Relaxed structures: P42/mnm SnO2(101) on P42/mnm TiO2(101)

1 cell of SnO2(101) on 1 of TiO2(101), with [010] along [010]; the film is strained by −3.5% and −4.8% in the plane and +3.4% along its normal. The learned potential PET-MAD placed the film on the substrate, for up to three pairs of terminations. DFT then relaxed up to 6 Å on each side of the interface, with the rest of the substrate held and the rest of the film rigid, and the same atoms of each slab alone.

The interface (60 O, 14 Sn and 16 Ti atoms), relaxed in r2SCAN+rVV10:
90
Lattice="4.5875 0 0 0 5.4581 0 0 0 51.2" pbc="T T F"
O 0.961 1.795 6.599
O 1.33 4.523 6.6
Ti 0.228 0.342 7.404
Ti 2.066 3.07 7.404
O 3.197 1.435 8.043
O 3.683 4.165 8.045
O 0.923 0.213 9.076
O 1.37 2.943 9.077
Ti 2.401 1.361 9.756
Ti 4.48 4.089 9.754
O 3.674 2.569 10.545
O 3.206 5.298 10.546
O 1.404 1.347 11.514
O 0.891 4.076 11.516
Ti 0 2.554 12.282
Ti 2.294 5.283 12.282
O 3.689 0.998 13.038
O 3.192 3.727 13.038
O 0.898 2.507 14.011
O 1.396 5.237 14.011
Ti 0 0.952 14.768
Ti 2.294 3.681 14.768
O 3.192 2.125 15.524
O 3.689 4.854 15.524
O 0.898 0.905 16.497
O 1.396 3.634 16.497
Ti 2.294 2.078 17.253
Ti 0 4.807 17.253
O 3.192 0.522 18.01
O 3.689 3.251 18.01
O 1.396 2.032 18.983
O 0.898 4.761 18.983
Ti 2.294 0.476 19.739
Ti 0 3.205 19.739
O 3.678 1.671 20.509
O 3.204 4.4 20.509
O 1.365 0.422 21.443
O 0.929 3.151 21.443
Ti 0.011 1.629 22.227
Ti 2.282 4.359 22.227
O 3.611 0.145 23.007
O 3.272 2.874 23.007
O 1.014 1.508 23.885
O 1.281 4.237 23.885
Ti 2.309 2.578 24.672
Ti 4.573 5.307 24.672
O 3.507 1.444 25.488
O 3.375 4.173 25.488
O 0.94 0.165 26.364
O 1.355 2.894 26.364
Sn 4.581 1.718 27.261
Sn 2.302 4.447 27.26
O 3.236 0.538 28.16
O 3.646 3.267 28.16
O 0.931 1.847 29.112
O 1.364 4.575 29.112
Sn 2.293 0.682 30.005
Sn 0.002 3.411 30.006
O 3.219 2.252 30.888
O 3.663 4.981 30.889
O 1.364 0.822 31.858
O 0.93 3.55 31.859
Sn 2.294 2.382 32.745
Sn 0.001 5.112 32.746
O 3.658 1.217 33.632
O 3.223 3.946 33.631
O 1.364 2.528 34.607
O 0.93 5.257 34.608
Sn 0.001 1.36 35.495
Sn 2.294 4.089 35.494
O 3.223 0.195 36.379
O 3.658 2.923 36.38
O 0.93 1.505 37.356
O 1.364 4.235 37.356
Sn 2.294 0.337 38.242
Sn 0.001 3.067 38.243
O 3.223 1.901 39.128
O 3.658 4.63 39.129
O 1.398 0.443 40.112
O 0.895 3.172 40.113
Sn 2.27 2.034 40.994
Sn 0.025 4.763 40.995
O 3.744 0.95 41.779
O 3.137 3.68 41.778
O 1.461 2.13 42.947
O 0.831 4.856 42.95
Sn 4.431 1.07 43.704
Sn 2.452 3.799 43.702
O 3.857 2.713 44.609
O 3.023 5.444 44.606

The strained slab of P42/mnm SnO2(101) alone (28 O and 14 Sn atoms), relaxed in r2SCAN+rVV10:
42
Lattice="4.5875 0 0 0 5.4581 0 0 0 32" pbc="T T F"
O 0.748 0.035 6.893
O 1.549 2.764 6.892
Sn 0.156 1.669 7.795
Sn 2.141 4.398 7.795
O 3.128 0.609 8.545
O 3.756 3.338 8.546
O 0.848 1.786 9.711
O 1.449 4.515 9.711
Sn 2.319 0.701 10.501
Sn 4.566 3.431 10.502
O 3.19 2.295 11.377
O 3.694 5.024 11.378
O 1.365 0.835 12.365
O 0.932 3.564 12.366
Sn 2.296 2.396 13.252
Sn 0.002 5.125 13.253
O 3.659 1.23 14.139
O 3.224 3.96 14.137
O 1.365 2.542 15.114
O 0.932 5.27 15.114
Sn 0.002 1.374 16.001
Sn 2.296 4.102 16
O 3.224 0.208 16.886
O 3.659 2.937 16.887
O 0.932 1.518 17.863
O 1.365 4.248 17.862
Sn 2.296 0.351 18.749
Sn 0.002 3.08 18.75
O 3.224 1.915 19.634
O 3.659 4.643 19.636
O 1.399 0.457 20.619
O 0.897 3.185 20.62
Sn 2.271 2.047 21.501
Sn 0.026 4.776 21.502
O 3.745 0.964 22.286
O 3.138 3.693 22.285
O 1.462 2.144 23.454
O 0.832 4.87 23.456
Sn 4.432 1.083 24.21
Sn 2.453 3.812 24.209
O 3.024 0 25.112
O 3.858 2.727 25.116
